Relaxed structures: Fm-3m KCl(110) on I-42d CuInTe2(110)

2 cells of KCl(110) on 1 of CuInTe2(110), with [1-12] along [1-11]; the film is strained by −0.5% and −0.6% in the plane and +0.5% along its normal. The learned potential PET-MAD placed the film on the substrate, for up to three pairs of terminations. DFT then relaxed up to 6 Å on each side of the interface, with the rest of the substrate held and the rest of the film rigid, and the same atoms of each slab alone.

The interface (18 Cl, 11 Cu, 11 In, 18 K and 22 Te atoms), relaxed in r2SCAN+rVV10:
80
Lattice="7.5997 0 0 -2.5272 7.1672 0 0 0 56" pbc="T T F"
Te 2.294 6.181 6.888
Te -0.016 2.795 6.998
In 7.072 0.182 7.821
Cu 2.158 3.858 7.808
Te 3.759 2.514 9.216
Cu 1.48 7.069 9.152
In -1.269 3.646 9.347
Te -1.065 6.421 9.516
Te 2.629 6.36 11.367
In 2.54 3.551 11.522
Cu -2.525 7.165 11.503
Te -0.084 2.565 11.67
Te -1.348 6.149 13.565
In 3.8 0 13.715
Cu -1.264 3.584 13.715
Te 3.889 2.81 13.866
Te 0.089 2.81 15.76
In 0 0 15.91
Cu 2.536 3.584 15.91
Te 2.452 6.149 16.061
Te 3.715 2.565 17.955
Cu 3.8 0 18.106
In -1.264 3.584 18.106
Te -1.174 6.394 18.256
Te 2.625 6.394 20.151
Cu 0 0 20.301
In 2.536 3.584 20.301
Te -0.084 2.565 20.451
Te -1.348 6.149 22.346
In 3.8 0 22.496
Cu -1.264 3.584 22.496
Te 3.889 2.81 22.646
Te 0.116 2.792 24.499
Cu 2.555 3.588 24.695
In -2.51 7.146 24.717
Te 2.457 6.153 24.835
Te 3.781 2.514 26.681
In -1.23 3.614 26.799
Cu 1.289 7.11 26.89
Te -1.173 6.396 27.084
In 2.527 3.769 28.806
Cu 7.479 0.037 28.999
Te 2.5 6.487 29.033
Te -0.015 2.622 29.101
Cl 3.179 3.166 31.32
Cl -1.96 6.796 31.395
K 0.488 5.104 31.525
K 5.65 1.399 31.631
K 1.81 1.433 33.569
K 4.359 5.032 33.566
Cl -0.696 3.251 33.716
Cl 1.813 6.802 33.741
Cl 3.094 3.229 35.822
Cl -1.976 6.817 35.839
K 5.625 1.444 35.886
K 0.558 5.021 35.894
K 1.824 1.44 38.073
Cl -0.708 3.232 38.073
K 4.36 5.024 38.073
Cl 1.828 6.815 38.073
K 5.623 1.44 40.29
Cl 3.092 3.232 40.29
K 0.56 5.024 40.29
Cl -1.972 6.815 40.29
K 1.824 1.44 42.508
Cl -0.708 3.232 42.508
K 4.36 5.024 42.508
Cl 1.828 6.815 42.508
K 5.623 1.44 44.726
Cl 3.092 3.232 44.726
K 0.56 5.024 44.726
Cl -1.972 6.815 44.726
K 1.829 1.442 46.975
Cl -0.705 3.23 46.966
K 4.365 5.025 46.975
Cl 1.831 6.814 46.966
K 5.624 1.435 49.066
Cl 3.099 3.233 49.118
K 0.561 5.019 49.066
Cl -1.964 6.817 49.118

The strained slab of Fm-3m KCl(110) alone (18 Cl and 18 K atoms), relaxed in r2SCAN+rVV10:
36
Lattice="7.5997 0 0 -2.5272 7.1672 0 0 0 30.72" pbc="T T F"
Cl 3.101 3.239 6.533
Cl -1.961 6.822 6.532
K 5.623 1.434 6.6
K 0.561 5.017 6.605
K 1.838 1.447 8.679
Cl -0.706 3.226 8.707
K 4.366 5.029 8.673
Cl 1.83 6.818 8.714
Cl 3.097 3.236 10.927
K 0.566 5.024 10.946
Cl -1.963 6.819 10.928
K 5.63 1.44 10.95
K 1.828 1.441 13.143
Cl -0.704 3.233 13.143
K 4.364 5.025 13.143
Cl 1.833 6.817 13.143
K 5.628 1.441 15.361
Cl 3.096 3.233 15.361
K 0.564 5.025 15.361
Cl -1.967 6.817 15.361
K 1.828 1.441 17.578
Cl -0.704 3.233 17.578
K 4.364 5.025 17.578
Cl 1.833 6.817 17.578
K 5.628 1.441 19.796
Cl 3.096 3.233 19.796
K 0.564 5.025 19.796
Cl -1.967 6.817 19.796
K 1.833 1.443 22.045
Cl -0.701 3.232 22.036
K 4.37 5.027 22.045
Cl 1.835 6.815 22.036
K 5.628 1.437 24.136
K 0.565 5.02 24.136
Cl 3.103 3.235 24.188
Cl -1.96 6.818 24.188
